Relaxed structures from a DFT study of B on N's site in ZrN (Fm-3m)

They can include metastable forms and reference structures, such as a clean host or a free molecule. Learned potentials proposed many of the starting structures, and made any amorphous part.

A periodic cell (BN63Zr64), relaxed in PBEsol:
128
Lattice="0 9.1045 9.1045 9.1045 0 9.1045 9.1045 9.1045 0" pbc="T T T"
Zr 6.818 6.827 0.019
B 2.275 2.275 2.275
N 4.567 4.565 2.275
N 6.828 6.828 2.275
N 9.092 9.091 2.275
Zr 11.371 9.092 2.281
Zr 6.817 6.827 4.53
Zr 2.285 2.276 4.561
N 4.562 2.275 4.562
N 2.275 4.564 4.562
Zr 4.571 4.568 4.578
N 6.825 4.551 4.551
Zr 9.083 4.572 4.579
N 4.551 6.823 4.55
N 9.105 6.832 4.551
Zr 4.573 9.083 4.581
N 6.832 9.105 4.551
Zr 9.085 9.087 4.578
N 11.38 9.091 4.562
N 9.09 11.38 4.563
N 6.828 2.275 6.827
Zr 6.839 4.54 6.821
N 4.553 4.553 6.823
N 9.103 4.552 6.83
Zr 0.014 6.828 6.834
N 2.277 6.826 6.827
Zr 4.538 6.829 6.833
N 6.828 6.827 6.827
Zr 9.118 6.828 6.834
N 11.381 6.828 6.827
Zr 13.643 6.828 6.833
N 4.553 9.103 6.831
Zr 6.838 9.114 6.82
N 9.103 9.103 6.824
Zr 11.37 9.118 6.831
N 13.657 9.103 6.823
N 6.827 11.379 6.828
Zr 9.122 11.379 6.843
Zr 13.64 11.379 6.844
Zr 6.838 13.644 6.821
Zr 11.369 13.641 6.831
N 9.103 13.657 6.824
N 11.381 11.38 6.853
N 9.091 2.275 9.092
Zr 4.575 4.57 9.074
N 6.833 4.551 9.103
Zr 9.085 4.568 9.077
N 11.38 4.564 9.091
N 4.55 6.831 9.104
Zr 6.818 6.827 9.123
N 9.105 6.822 9.104
Zr 11.391 6.838 9.127
N 13.655 6.823 9.104
N 2.275 9.09 9.09
Zr 4.572 9.087 9.076
N 6.824 9.104 9.103
Zr 9.081 9.082 9.076
N 11.38 9.109 9.107
Zr 13.679 9.084 9.073
N 15.937 9.104 9.103
Zr 2.286 11.38 9.095
N 4.562 11.38 9.093
Zr 6.828 11.381 9.126
N 9.111 11.379 9.108
Zr 11.392 11.38 9.134
N 13.65 11.379 9.108
Zr 15.91 11.381 9.126
N 11.38 13.65 9.107
N 6.824 13.655 9.103
Zr 9.081 13.677 9.076
N 9.105 15.936 9.103
Zr 11.391 15.92 9.127
N 9.092 4.565 11.38
Zr 11.37 4.563 11.385
N 6.827 6.826 11.379
Zr 9.121 6.84 11.373
N 11.381 6.85 11.379
Zr 13.639 6.839 11.373
N 4.566 9.089 11.379
Zr 6.849 9.118 11.386
N 9.108 9.109 11.38
Zr 11.368 9.126 11.386
N 13.652 9.108 11.379
Zr 15.933 9.118 11.386
Zr 4.563 11.379 11.373
N 6.851 11.38 11.38
Zr 9.129 11.379 11.373
N 11.381 11.38 11.379
Zr 13.632 11.379 11.372
N 15.909 11.379 11.38
Zr 18.197 11.379 11.374
Zr 6.849 13.641 11.385
Zr 11.368 13.633 11.387
Zr 15.932 13.64 11.385
N 9.108 13.65 11.38
N 13.651 13.652 11.38
Zr 9.121 15.921 11.372
N 11.382 15.909 11.379
Zr 13.639 15.923 11.372
Zr 6.817 6.827 13.636
Zr 11.392 6.838 13.633
Zr 6.828 11.38 13.632
Zr 11.392 11.381 13.625
N 13.651 11.379 13.65
Zr 15.911 11.381 13.632
Zr 11.391 15.92 13.633
N 9.105 6.822 13.655
N 6.825 9.104 13.656
Zr 9.082 9.081 13.683
N 11.379 9.11 13.651
N 9.11 11.379 13.651
N 11.38 13.649 13.651
Zr 13.678 13.676 13.685
N 15.937 13.655 13.655
Zr 18.189 13.673 13.682
N 13.655 15.936 13.654
Zr 13.676 18.191 13.682
Zr 6.838 9.115 15.925
N 9.103 9.103 15.935
Zr 11.37 9.118 15.915
Zr 9.121 11.379 15.928
N 11.38 11.38 15.906
Zr 13.64 11.378 15.928
Zr 11.369 13.641 15.915
N 13.657 13.657 15.936
N 15.933 15.932 15.932
Zr 13.676 13.672 18.181
Zr 18.189 18.191 18.182
